Relaxed structures from a DFT study of interstitial Cu at the inversion domain boundary of the type IDB* on (10-10) in ZnO (P63mc)

They can include metastable forms and reference structures, such as a clean host or a free molecule. Learned potentials proposed many of the starting structures, and made any amorphous part.

A guest at one site (CuO144Zn144, charge +1), relaxed in r2SCAN:
289
Lattice="9.7068 0 0 0 10.4233 0 0 0 33.7427" pbc="T T T"
Zn 3.226 5.188 0.834
Zn 6.458 5.184 0.828
Zn 9.693 5.182 0.834
O 6.455 8.421 0.847
Zn 3.216 10.396 0.837
Zn 6.441 10.396 0.824
Zn 9.69 10.393 0.835
O 3.223 3.212 0.854
O 6.446 3.208 0.855
O 9.694 3.204 0.859
O 3.224 8.42 0.852
O 9.689 8.416 0.852
O 1.598 0.594 1.792
O 4.832 0.603 1.784
O 8.063 0.598 1.767
Zn 1.611 2.569 1.759
Zn 4.832 2.58 1.781
Zn 8.066 2.573 1.751
O 1.604 5.81 1.779
O 4.846 5.812 1.782
O 8.074 5.804 1.786
Zn 1.605 7.787 1.754
Zn 4.842 7.789 1.765
Zn 8.068 7.78 1.754
O 8.058 3.186 3.645
Zn 1.617 5.15 3.617
Zn 4.86 5.167 3.625
Zn 8.057 5.163 3.632
O 1.596 8.419 3.643
O 4.848 8.426 3.645
O 8.068 8.395 3.647
Zn 1.591 10.396 3.644
Zn 4.823 10.404 3.634
Zn 8.022 10.371 3.599
O 1.61 3.177 3.654
O 4.824 3.193 3.671
Zn 9.677 2.561 4.509
O 3.226 5.828 4.533
Zn 9.695 7.72 4.496
Zn 3.222 7.802 4.532
O 3.205 0.604 4.604
O 6.44 0.583 4.593
O 9.645 0.553 4.578
Zn 3.208 2.591 4.635
Zn 6.444 2.557 4.573
O 6.46 5.797 4.603
O 9.701 5.754 4.569
Zn 6.449 7.774 4.572
Zn 9.413 10.131 6.338
O 0.042 3.216 6.447
Zn 0.004 5.289 6.447
Zn 3.362 5.362 6.39
O 9.666 8.224 6.428
O 3.265 8.355 6.435
O 6.48 8.427 6.449
Zn 3.297 10.366 6.434
O 6.497 3.188 6.452
O 3.317 3.323 6.472
Zn 6.489 5.164 6.469
Zn 6.418 10.409 6.468
Cu 0.965 1.658 6.842
O 4.828 0.599 7.408
O 8.042 0.567 7.394
Zn 4.88 2.63 7.393
Zn 8.092 2.626 7.391
O 8.103 5.725 7.423
O 4.918 5.824 7.419
Zn 8.026 7.741 7.402
Zn 4.88 7.845 7.401
O 1.586 0.042 7.454
O 1.671 5.534 7.477
Zn 1.62 8.221 7.452
Zn 1.877 3.6 7.769
O 8.127 2.669 9.345
O 1.631 7.919 9.347
Zn 4.869 0.648 9.389
Zn 8.104 0.638 9.376
Zn 1.639 0.667 9.36
O 1.678 2.68 9.422
O 4.88 2.676 9.358
Zn 8.116 5.828 9.405
Zn 4.881 5.865 9.394
Zn 1.642 5.96 9.437
O 4.863 7.895 9.358
O 8.104 7.862 9.351
O 6.488 0.041 10.279
O 0.02 0.063 10.278
O 3.244 0.066 10.288
Zn 0.009 3.274 10.318
Zn 6.505 3.267 10.281
O 6.491 5.246 10.293
O 0.039 5.252 10.291
O 3.257 5.261 10.288
Zn 3.266 8.516 10.297
Zn 6.49 8.483 10.281
Zn 9.698 8.511 10.287
Zn 3.322 3.283 10.371
O 6.495 2.646 12.144
O 0.017 7.863 12.135
O 3.249 7.864 12.142
O 6.488 7.859 12.142
Zn 0.017 0.672 12.174
Zn 3.252 0.669 12.185
Zn 6.489 0.671 12.168
O 0.021 2.647 12.164
O 3.265 2.644 12.196
Zn 0.019 5.889 12.182
Zn 3.259 5.891 12.184
Zn 6.492 5.886 12.176
O 1.631 0.037 13.083
O 4.874 0.035 13.08
O 8.106 0.036 13.077
Zn 1.634 3.277 13.113
Zn 4.896 3.273 13.118
Zn 8.105 3.271 13.103
O 4.875 5.25 13.084
O 8.109 5.249 13.082
O 1.639 5.254 13.083
Zn 1.631 8.484 13.095
Zn 4.873 8.482 13.093
Zn 8.104 8.483 13.092
O 1.631 7.849 14.945
O 4.867 7.849 14.945
O 8.104 7.849 14.943
Zn 1.631 0.66 14.968
Zn 4.87 0.657 14.965
Zn 8.103 0.659 14.962
O 1.632 2.637 14.96
O 4.875 2.634 14.963
O 8.104 2.636 14.952
Zn 1.634 5.873 14.97
Zn 4.87 5.873 14.97
Zn 8.105 5.872 14.966
O 0.013 0.028 15.879
O 3.251 0.028 15.878
O 6.488 0.027 15.879
Zn 0.013 3.263 15.899
Zn 3.253 3.262 15.898
Zn 6.491 3.263 15.904
O 0.015 5.24 15.88
O 3.252 5.24 15.88
O 6.488 5.24 15.881
Zn 0.013 8.475 15.891
Zn 3.249 8.475 15.89
Zn 6.486 8.474 15.891
O 0.01 7.843 17.746
O 3.246 7.843 17.745
O 6.482 7.843 17.745
Zn 0.01 0.654 17.758
Zn 3.247 0.654 17.757
Zn 6.483 0.653 17.758
O 0.01 2.63 17.752
O 3.247 2.63 17.752
O 6.484 2.63 17.755
Zn 0.011 5.866 17.759
Zn 3.247 5.866 17.759
Zn 6.483 5.866 17.76
O 1.629 0.024 18.676
O 4.865 0.024 18.677
O 8.1 0.024 18.678
Zn 1.629 3.26 18.688
Zn 4.865 3.259 18.689
Zn 8.101 3.26 18.692
O 1.629 5.236 18.677
O 4.865 5.236 18.678
O 8.101 5.236 18.678
Zn 1.628 8.471 18.684
Zn 4.864 8.471 18.684
Zn 8.1 8.471 18.685
O 1.625 2.631 20.548
O 4.86 2.63 20.549
O 1.624 7.843 20.544
O 4.86 7.842 20.544
O 8.095 7.842 20.545
Zn 1.625 0.653 20.551
Zn 4.86 0.653 20.551
Zn 8.096 0.653 20.552
O 8.096 2.63 20.55
Zn 1.625 5.865 20.552
Zn 4.861 5.865 20.552
Zn 8.096 5.865 20.553
O 0.007 0.027 21.474
O 3.243 0.027 21.473
O 6.478 0.027 21.474
Zn 0.007 3.265 21.475
Zn 3.242 3.265 21.474
Zn 6.478 3.265 21.475
O 0.007 5.239 21.474
O 3.243 5.239 21.474
O 6.478 5.239 21.474
Zn 0.007 8.477 21.472
Zn 3.242 8.477 21.472
Zn 6.478 8.477 21.472
O 0.002 2.631 23.342
O 3.238 2.631 23.341
O 6.474 2.631 23.342
O 0.002 7.842 23.339
O 3.238 7.842 23.339
O 6.473 7.842 23.339
Zn 0.003 0.652 23.351
Zn 3.238 0.652 23.351
Zn 6.474 0.652 23.351
Zn 0.003 5.864 23.352
Zn 3.239 5.863 23.351
Zn 6.474 5.863 23.352
Zn 1.62 3.233 24.249
Zn 4.856 3.233 24.249
Zn 8.092 3.233 24.249
Zn 1.62 8.445 24.247
Zn 4.856 8.445 24.247
Zn 8.092 8.445 24.247
O 1.621 0.049 24.257
O 4.856 0.049 24.258
O 8.092 0.049 24.258
O 1.621 5.261 24.258
O 4.856 5.261 24.258
O 8.092 5.261 24.258
Zn 1.614 0.019 26.222
Zn 4.85 0.019 26.222
Zn 8.086 0.019 26.223
O 1.613 3.203 26.218
O 4.85 3.203 26.218
O 8.085 3.203 26.218
Zn 1.614 5.231 26.223
Zn 4.85 5.231 26.223
Zn 8.086 5.231 26.223
O 1.614 8.414 26.215
O 4.849 8.414 26.216
O 8.085 8.414 26.216
O 3.232 0.62 27.134
O 6.468 0.62 27.135
O 9.703 0.62 27.135
Zn 3.231 2.599 27.119
Zn 6.468 2.599 27.119
Zn 9.703 2.599 27.12
O 3.232 5.831 27.135
O 6.468 5.831 27.135
O 9.704 5.831 27.136
Zn 3.231 7.81 27.117
Zn 6.467 7.811 27.118
Zn 9.703 7.81 27.118
O 3.227 3.22 29.002
O 6.464 3.22 29.002
O 9.699 3.22 29.003
Zn 3.228 5.193 28.997
Zn 6.464 5.193 28.997
Zn 9.7 5.193 28.997
O 3.227 8.432 29
O 6.464 8.432 29
O 9.699 8.432 29.001
Zn 3.226 10.405 28.996
Zn 6.463 10.405 28.997
Zn 9.699 10.405 28.997
O 1.61 0.614 29.93
O 4.844 0.615 29.927
O 8.081 0.614 29.929
Zn 1.61 2.592 29.92
Zn 4.845 2.592 29.917
Zn 8.081 2.591 29.921
O 1.61 5.826 29.93
O 4.846 5.826 29.927
O 8.082 5.826 29.928
Zn 1.61 7.803 29.918
Zn 4.845 7.803 29.915
Zn 8.081 7.803 29.917
O 1.606 3.216 31.8
O 4.84 3.218 31.796
O 8.077 3.215 31.802
Zn 1.607 5.193 31.785
Zn 4.842 5.194 31.782
Zn 8.079 5.192 31.782
O 1.606 8.428 31.798
O 4.84 8.429 31.795
O 8.078 8.429 31.796
Zn 1.605 10.405 31.785
Zn 4.837 10.405 31.781
Zn 8.077 10.405 31.784
O 3.222 0.609 32.73
O 6.455 0.61 32.721
O 9.695 0.608 32.729
Zn 3.225 2.586 32.714
Zn 6.455 2.586 32.713
Zn 9.696 2.585 32.715
O 3.226 5.821 32.726
O 6.461 5.821 32.724
O 9.695 5.819 32.728
Zn 3.225 7.798 32.711
Zn 6.458 7.797 32.706
Zn 9.694 7.796 32.71

A guest at one site (CuO144Zn144, charge +1), relaxed in r2SCAN:
289
Lattice="9.7068 0 0 0 10.4233 0 0 0 33.7427" pbc="T T T"
O 3.24 3.21 0.848
O 6.468 3.217 0.843
O 9.697 3.21 0.848
Zn 3.253 5.186 0.816
Zn 6.468 5.194 0.844
Zn 9.683 5.186 0.816
Zn 3.242 10.404 0.844
Zn 6.468 10.396 0.847
Zn 9.695 10.404 0.844
O 3.245 8.429 0.854
O 6.468 8.421 0.864
O 9.692 8.429 0.854
Zn 1.615 2.564 1.715
O 1.615 5.84 1.718
Zn 1.615 7.826 1.746
O 1.615 0.593 1.801
O 4.853 0.601 1.808
O 8.084 0.601 1.808
Zn 4.862 2.576 1.751
Zn 8.075 2.576 1.751
O 4.848 5.807 1.798
O 8.089 5.807 1.798
Zn 4.853 7.785 1.778
Zn 8.084 7.785 1.778
Zn 1.615 5.321 3.546
O 1.615 3.195 3.608
O 4.873 3.209 3.638
O 8.064 3.209 3.638
Zn 1.615 10.36 3.648
Zn 4.853 5.191 3.657
Zn 8.083 5.191 3.657
O 1.615 8.382 3.655
O 4.856 8.392 3.665
O 8.08 8.392 3.665
Zn 4.874 10.359 3.652
Zn 8.062 10.359 3.652
Zn 3.342 2.456 4.51
Zn 9.595 2.456 4.51
O 3.236 0.536 4.61
O 9.701 0.536 4.61
O 6.468 0.597 4.606
Zn 6.468 2.568 4.59
O 0 5.807 4.608
O 3.23 5.807 4.608
O 6.468 5.797 4.61
Zn 3.239 7.801 4.6
Zn 6.468 7.772 4.605
Zn 9.697 7.801 4.6
Cu 1.616 3.881 5.478
O 3.251 3.206 6.486
O 6.469 3.214 6.456
O 9.687 3.206 6.485
Zn 6.468 5.194 6.486
Zn 3.3 5.303 6.547
Zn 9.637 5.302 6.546
O 3.238 8.405 6.479
O 6.469 8.439 6.464
O 9.699 8.405 6.479
Zn 3.24 10.387 6.511
Zn 6.469 10.418 6.491
Zn 9.697 10.387 6.511
O 1.615 0.54 7.437
O 4.85 0.592 7.408
O 8.087 0.592 7.407
Zn 4.881 2.616 7.415
Zn 8.057 2.616 7.415
O 1.615 5.803 7.417
O 4.892 5.825 7.437
O 8.045 5.824 7.437
Zn 1.615 7.855 7.417
Zn 4.87 7.865 7.42
Zn 8.067 7.864 7.42
Zn 1.615 2.525 7.51
Zn 1.615 0.588 9.438
Zn 4.852 0.636 9.394
Zn 8.085 0.636 9.394
O 1.615 2.63 9.422
O 4.852 2.666 9.363
O 8.086 2.666 9.363
Zn 1.615 5.859 9.41
Zn 4.86 5.865 9.42
Zn 8.077 5.864 9.42
O 1.615 7.883 9.368
O 4.855 7.887 9.371
O 8.082 7.887 9.371
O 3.248 0.025 10.305
O 6.469 0.042 10.293
O 9.689 0.025 10.305
Zn 3.245 3.268 10.308
Zn 6.469 3.265 10.299
Zn 9.692 3.268 10.308
O 3.234 5.247 10.291
O 6.469 5.243 10.309
O 9.703 5.247 10.291
Zn 3.238 8.471 10.303
Zn 6.469 8.489 10.306
Zn 9.7 8.471 10.303
Zn 3.238 0.668 12.189
Zn 6.469 0.667 12.182
Zn 9.7 0.668 12.189
O 3.237 2.641 12.164
O 6.469 2.641 12.157
O 9.7 2.641 12.164
Zn 3.233 5.875 12.185
Zn 6.469 5.88 12.193
Zn 9.704 5.875 12.185
O 3.233 7.848 12.16
O 9.704 7.848 12.16
O 6.469 7.853 12.16
O 1.615 0.03 13.087
O 4.854 0.03 13.093
O 8.084 0.03 13.093
Zn 1.615 3.262 13.102
Zn 4.855 3.265 13.107
Zn 8.083 3.265 13.107
O 1.615 5.239 13.088
O 4.85 5.242 13.092
O 8.088 5.242 13.092
Zn 1.615 8.476 13.102
Zn 4.85 8.476 13.105
Zn 8.087 8.476 13.105
Zn 1.615 0.655 14.97
Zn 4.852 0.656 14.973
Zn 8.085 0.656 14.973
O 1.615 2.632 14.957
O 4.852 2.632 14.96
O 8.086 2.632 14.96
Zn 1.615 5.868 14.969
Zn 4.85 5.868 14.973
Zn 8.087 5.868 14.973
O 1.615 7.844 14.956
O 4.851 7.844 14.958
O 8.087 7.844 14.958
O 3.233 0.025 15.886
O 6.469 0.025 15.89
O 9.705 0.025 15.886
Zn 3.233 3.26 15.897
Zn 6.469 3.261 15.901
Zn 9.705 3.26 15.897
O 3.232 5.237 15.887
O 6.469 5.237 15.888
O 9.706 5.237 15.887
Zn 3.233 8.472 15.897
Zn 6.469 8.472 15.899
Zn 9.705 8.472 15.898
Zn 3.233 0.654 17.761
Zn 6.469 0.655 17.764
Zn 9.705 0.654 17.761
O 3.233 2.631 17.755
O 6.469 2.631 17.757
O 9.704 2.631 17.755
Zn 3.233 5.866 17.761
Zn 6.469 5.866 17.763
Zn 9.705 5.866 17.761
O 3.233 7.843 17.755
O 6.469 7.843 17.756
O 9.705 7.843 17.755
O 1.615 0.027 18.684
O 4.85 0.027 18.685
O 8.087 0.027 18.685
Zn 1.615 3.262 18.689
Zn 4.85 3.262 18.69
Zn 8.087 3.262 18.69
O 1.615 5.238 18.684
O 4.851 5.238 18.683
O 8.087 5.238 18.683
Zn 1.615 8.474 18.689
Zn 4.851 8.474 18.689
Zn 8.087 8.474 18.689
Zn 1.615 0.659 20.554
Zn 4.851 0.659 20.555
Zn 8.087 0.659 20.555
O 1.615 2.636 20.552
O 4.851 2.636 20.553
O 8.087 2.636 20.553
Zn 1.615 5.871 20.554
Zn 4.851 5.871 20.554
Zn 8.087 5.871 20.554
O 1.615 7.848 20.553
O 4.851 7.848 20.553
O 8.087 7.848 20.553
O 3.233 0.034 21.48
O 6.469 0.034 21.48
O 9.705 0.034 21.48
Zn 3.233 3.272 21.475
Zn 6.469 3.272 21.475
Zn 9.705 3.272 21.475
O 3.233 5.246 21.479
O 6.469 5.246 21.479
O 9.705 5.246 21.479
Zn 3.233 8.484 21.475
Zn 6.469 8.484 21.475
Zn 9.705 8.484 21.475
O 3.233 2.641 23.345
O 6.469 2.641 23.345
O 9.705 2.641 23.345
O 3.233 7.853 23.346
O 6.469 7.853 23.346
O 9.705 7.853 23.346
Zn 3.233 0.662 23.354
Zn 6.469 0.662 23.353
Zn 9.705 0.662 23.354
Zn 3.233 5.875 23.352
Zn 6.469 5.875 23.352
Zn 9.705 5.875 23.352
Zn 1.615 3.246 24.248
Zn 4.851 3.245 24.248
Zn 8.087 3.245 24.248
Zn 4.851 8.457 24.25
Zn 8.087 8.457 24.25
O 1.615 0.061 24.265
O 4.851 0.061 24.264
O 8.087 0.061 24.264
O 1.615 5.273 24.262
O 4.851 5.272 24.26
O 8.087 5.272 24.26
Zn 1.615 8.457 24.251
Zn 1.615 0.031 26.226
Zn 4.85 0.031 26.226
Zn 8.087 0.031 26.226
O 1.615 3.215 26.22
O 4.85 3.215 26.219
O 8.087 3.215 26.219
Zn 1.615 5.243 26.223
Zn 4.85 5.243 26.222
Zn 8.087 5.243 26.222
O 1.615 8.427 26.223
O 4.85 8.427 26.222
O 8.087 8.427 26.222
O 3.233 0.631 27.143
O 6.469 0.631 27.141
O 9.704 0.631 27.143
Zn 3.233 2.61 27.118
Zn 6.469 2.61 27.115
Zn 9.704 2.61 27.118
O 3.233 5.843 27.138
O 6.469 5.843 27.135
O 9.704 5.843 27.138
Zn 3.233 7.822 27.121
Zn 6.469 7.822 27.118
Zn 9.704 7.822 27.121
O 3.232 3.23 29.004
O 6.469 3.23 29.001
O 9.705 3.23 29.004
Zn 3.233 5.204 28.996
Zn 6.469 5.203 28.991
Zn 9.704 5.204 28.996
O 3.233 8.442 29.007
O 6.469 8.442 29.004
O 9.704 8.442 29.007
Zn 3.233 10.415 29.002
Zn 6.469 10.415 29
Zn 9.704 10.415 29.002
O 1.615 0.623 29.939
O 4.851 0.622 29.937
O 8.086 0.622 29.937
Zn 1.615 2.6 29.916
Zn 4.851 2.599 29.912
Zn 8.086 2.599 29.912
O 1.615 5.835 29.93
O 4.853 5.836 29.928
O 8.084 5.836 29.928
Zn 1.615 7.813 29.921
Zn 4.852 7.813 29.919
Zn 8.085 7.813 29.919
O 1.615 3.225 31.8
O 4.853 3.225 31.795
O 8.084 3.225 31.794
Zn 1.615 5.202 31.781
Zn 4.858 5.201 31.778
Zn 8.079 5.201 31.778
O 1.615 8.435 31.805
O 4.854 8.436 31.801
O 8.083 8.436 31.801
Zn 1.615 10.411 31.791
Zn 4.852 10.411 31.789
Zn 8.085 10.411 31.789
O 3.234 0.615 32.738
O 6.469 0.613 32.742
O 9.703 0.615 32.738
Zn 3.237 2.59 32.7
Zn 6.469 2.589 32.704
Zn 9.7 2.59 32.7
O 3.238 5.828 32.718
O 6.469 5.827 32.736
O 9.699 5.828 32.718
Zn 3.237 7.805 32.712
Zn 6.469 7.805 32.719
Zn 9.7 7.805 32.712

A guest at one site (CuO144Zn144, charge +1), relaxed in r2SCAN:
289
Lattice="9.7068 0 0 0 10.4233 0 0 0 33.7427" pbc="T T T"
Zn 9.593 10.383 0.685
Zn 3.257 5.125 0.838
Zn 9.671 5.125 0.838
Zn 3.247 10.378 0.809
Zn 6.433 10.38 0.847
O 3.234 3.154 0.862
O 6.463 3.185 0.858
O 9.692 3.156 0.853
Zn 6.458 5.164 0.854
O 3.22 8.401 0.859
O 6.461 8.406 0.87
O 9.701 8.408 0.867
O 1.545 0.594 1.624
Zn 1.621 7.622 1.662
O 4.824 0.576 1.821
O 8.077 0.565 1.79
Zn 1.609 2.581 1.8
Zn 4.854 2.561 1.795
Zn 8.072 2.553 1.779
O 1.609 5.694 1.776
O 4.843 5.807 1.794
O 8.081 5.786 1.802
Zn 4.841 7.781 1.79
Zn 8.075 7.757 1.782
Zn 1.165 9.964 3.106
O 4.909 3.248 3.643
O 1.555 8.204 3.605
Zn 8.011 10.359 3.644
O 1.651 3.194 3.677
O 8.084 3.179 3.653
Zn 1.624 5.189 3.678
Zn 4.866 5.226 3.668
Zn 8.065 5.161 3.665
O 4.832 8.415 3.67
O 8.096 8.395 3.664
Zn 4.867 10.388 3.685
O 6.496 0.592 4.631
O 9.664 0.569 4.615
Zn 6.475 2.566 4.618
Zn 3.335 2.741 4.646
Zn 9.691 2.656 4.598
O 9.691 5.727 4.627
O 3.237 5.807 4.622
O 6.479 5.819 4.62
Zn 9.645 7.681 4.649
Zn 3.225 7.79 4.612
Zn 6.457 7.788 4.606
Cu 1.768 0.725 4.936
O 3.567 0.751 4.895
O 0.014 3.185 6.483
O 6.481 3.205 6.478
O 3.261 3.263 6.535
Zn 0.005 5.171 6.536
Zn 3.249 5.238 6.533
Zn 6.48 5.185 6.503
O 3.251 8.397 6.486
O 6.483 8.433 6.465
O 9.705 8.387 6.477
Zn 6.495 10.415 6.52
Zn 9.68 10.334 6.627
Zn 3.373 10.335 6.738
O 1.644 0.576 7.437
O 8.1 0.595 7.447
Zn 1.642 2.636 7.425
Zn 4.875 2.627 7.444
Zn 8.094 2.626 7.42
O 1.614 5.799 7.425
O 4.88 5.802 7.425
O 8.092 5.784 7.421
Zn 1.624 7.816 7.414
Zn 4.891 7.812 7.414
Zn 8.073 7.805 7.413
O 4.958 0.599 7.538
Zn 1.631 0.664 9.442
Zn 8.095 0.66 9.432
O 1.627 2.678 9.375
O 4.866 2.698 9.4
O 8.097 2.681 9.374
Zn 1.625 5.864 9.41
Zn 4.866 5.856 9.409
Zn 8.098 5.853 9.405
O 1.629 7.894 9.365
O 4.868 7.887 9.367
O 8.098 7.883 9.363
Zn 4.896 0.681 9.502
O 0.012 0.043 10.307
O 3.25 0.047 10.315
Zn 0.008 3.281 10.302
Zn 3.241 3.291 10.309
Zn 6.49 3.29 10.317
O 0.01 5.257 10.301
O 3.243 5.266 10.301
O 6.484 5.264 10.309
Zn 0.008 8.487 10.293
Zn 3.25 8.489 10.294
Zn 6.484 8.483 10.301
O 6.508 0.036 10.351
Zn 0.009 0.677 12.193
Zn 3.244 0.679 12.202
Zn 6.491 0.681 12.224
O 0.009 2.651 12.161
O 3.242 2.652 12.166
O 6.483 2.653 12.174
Zn 0.008 5.891 12.185
Zn 3.244 5.894 12.187
Zn 6.481 5.892 12.193
O 0.008 7.864 12.155
O 3.245 7.867 12.157
O 6.481 7.863 12.165
O 1.626 0.04 13.101
O 4.862 0.042 13.105
O 8.11 0.038 13.114
Zn 1.624 3.278 13.107
Zn 4.86 3.278 13.107
Zn 8.103 3.278 13.111
O 1.626 5.255 13.093
O 4.86 5.254 13.095
O 8.1 5.254 13.097
Zn 1.626 8.487 13.1
Zn 4.862 8.488 13.103
Zn 8.1 8.485 13.105
Zn 1.624 0.667 14.978
Zn 4.859 0.668 14.983
Zn 8.1 0.668 14.987
O 1.623 2.643 14.962
O 4.859 2.644 14.963
O 8.097 2.644 14.966
Zn 1.624 5.879 14.971
Zn 4.859 5.879 14.973
Zn 8.096 5.879 14.975
O 1.624 7.855 14.957
O 4.859 7.855 14.96
O 8.096 7.854 14.962
O 0.01 0.034 15.899
O 3.241 0.035 15.895
O 6.478 0.035 15.896
Zn 0.008 3.272 15.903
Zn 3.241 3.271 15.9
Zn 6.477 3.271 15.9
O 0.008 5.247 15.892
O 3.241 5.247 15.89
O 6.477 5.247 15.891
Zn 0.008 8.481 15.899
Zn 3.241 8.481 15.897
Zn 6.477 8.481 15.898
Zn 0.005 0.663 17.769
Zn 3.239 0.663 17.766
Zn 6.475 0.663 17.767
O 0.004 2.64 17.761
O 3.239 2.64 17.759
O 6.474 2.64 17.76
Zn 0.004 5.875 17.764
Zn 3.239 5.875 17.763
Zn 6.475 5.875 17.763
O 0.004 7.851 17.759
O 3.239 7.851 17.757
O 6.474 7.851 17.758
O 1.622 0.033 18.69
O 4.857 0.034 18.688
O 8.093 0.034 18.689
Zn 1.622 3.27 18.691
Zn 4.856 3.27 18.69
Zn 8.092 3.27 18.691
O 1.622 5.246 18.688
O 4.857 5.246 18.687
O 8.092 5.246 18.687
Zn 1.621 8.481 18.69
Zn 4.856 8.481 18.689
Zn 8.092 8.481 18.689
Zn 1.618 0.665 20.556
Zn 4.854 0.665 20.555
Zn 8.09 0.665 20.556
O 1.618 2.642 20.556
O 4.853 2.642 20.555
O 8.089 2.642 20.556
Zn 1.618 5.877 20.556
Zn 4.854 5.877 20.555
Zn 8.09 5.877 20.555
O 1.618 7.853 20.555
O 4.853 7.853 20.554
O 8.089 7.853 20.555
O 0.001 0.039 21.482
O 3.236 0.038 21.481
O 6.472 0.039 21.481
Zn 0 3.278 21.475
Zn 3.236 3.278 21.475
Zn 6.471 3.278 21.475
O 0 5.251 21.483
O 3.236 5.251 21.482
O 6.472 5.251 21.482
Zn 0 8.489 21.474
Zn 3.236 8.489 21.474
Zn 6.471 8.489 21.474
O 3.232 2.645 23.347
O 6.469 2.645 23.347
O 9.704 2.645 23.348
O 3.232 7.855 23.346
O 6.469 7.855 23.346
O 9.705 7.855 23.347
Zn 3.232 0.666 23.35
Zn 6.469 0.666 23.351
Zn 9.705 0.666 23.352
Zn 3.232 5.877 23.353
Zn 6.469 5.877 23.353
Zn 9.705 5.877 23.354
Zn 1.615 3.249 24.249
Zn 4.85 3.25 24.247
Zn 8.086 3.249 24.248
Zn 1.615 8.458 24.248
Zn 4.85 8.457 24.245
Zn 8.087 8.458 24.247
O 1.615 0.062 24.262
O 4.85 0.06 24.257
O 8.087 0.062 24.26
O 1.615 5.276 24.267
O 4.851 5.277 24.265
O 8.087 5.276 24.266
Zn 1.611 0.03 26.22
Zn 4.843 0.03 26.213
Zn 8.083 0.031 26.218
O 1.611 3.214 26.223
O 4.845 3.215 26.22
O 8.083 3.214 26.222
Zn 1.611 5.242 26.227
Zn 4.846 5.242 26.225
Zn 8.084 5.242 26.226
O 1.611 8.425 26.223
O 4.845 8.424 26.22
O 8.083 8.425 26.222
O 3.23 0.628 27.135
O 6.461 0.63 27.125
O 9.7 0.628 27.135
Zn 3.229 2.607 27.116
Zn 6.463 2.609 27.113
Zn 9.7 2.607 27.117
O 3.229 5.839 27.146
O 6.464 5.839 27.142
O 9.701 5.84 27.146
Zn 3.229 7.817 27.117
Zn 6.464 7.816 27.112
Zn 9.7 7.818 27.118
O 3.227 3.221 29.005
O 6.459 3.222 29.002
O 9.698 3.22 29.007
Zn 3.227 5.193 29.001
Zn 6.461 5.194 28.997
Zn 9.699 5.193 29.001
O 3.227 8.43 29.009
O 6.46 8.429 29.004
O 9.697 8.432 29.01
Zn 3.229 10.403 28.986
Zn 6.452 10.402 28.973
Zn 9.696 10.406 28.988
O 1.611 0.611 29.916
O 4.846 0.611 29.926
O 8.067 0.614 29.903
Zn 1.61 2.588 29.915
Zn 4.845 2.589 29.916
Zn 8.076 2.591 29.911
O 1.609 5.821 29.942
O 4.845 5.82 29.94
O 8.079 5.822 29.938
Zn 1.608 7.797 29.917
Zn 4.846 7.796 29.917
Zn 8.077 7.796 29.914
Zn 8.036 10.387 31.736
O 1.613 3.208 31.801
O 4.843 3.203 31.803
O 8.071 3.21 31.796
Zn 1.611 5.183 31.792
Zn 4.847 5.179 31.789
Zn 8.072 5.184 31.787
O 1.606 8.411 31.809
O 4.848 8.415 31.804
O 8.071 8.413 31.806
Zn 1.616 10.386 31.758
Zn 4.848 10.391 31.77
O 9.672 0.607 32.632
O 3.228 0.587 32.711
O 6.455 0.592 32.741
Zn 3.226 2.565 32.712
Zn 6.46 2.574 32.716
Zn 9.695 2.584 32.696
O 3.229 5.802 32.743
O 6.46 5.803 32.745
O 9.694 5.801 32.743
Zn 3.234 7.777 32.707
Zn 6.458 7.778 32.728
Zn 9.689 7.773 32.704
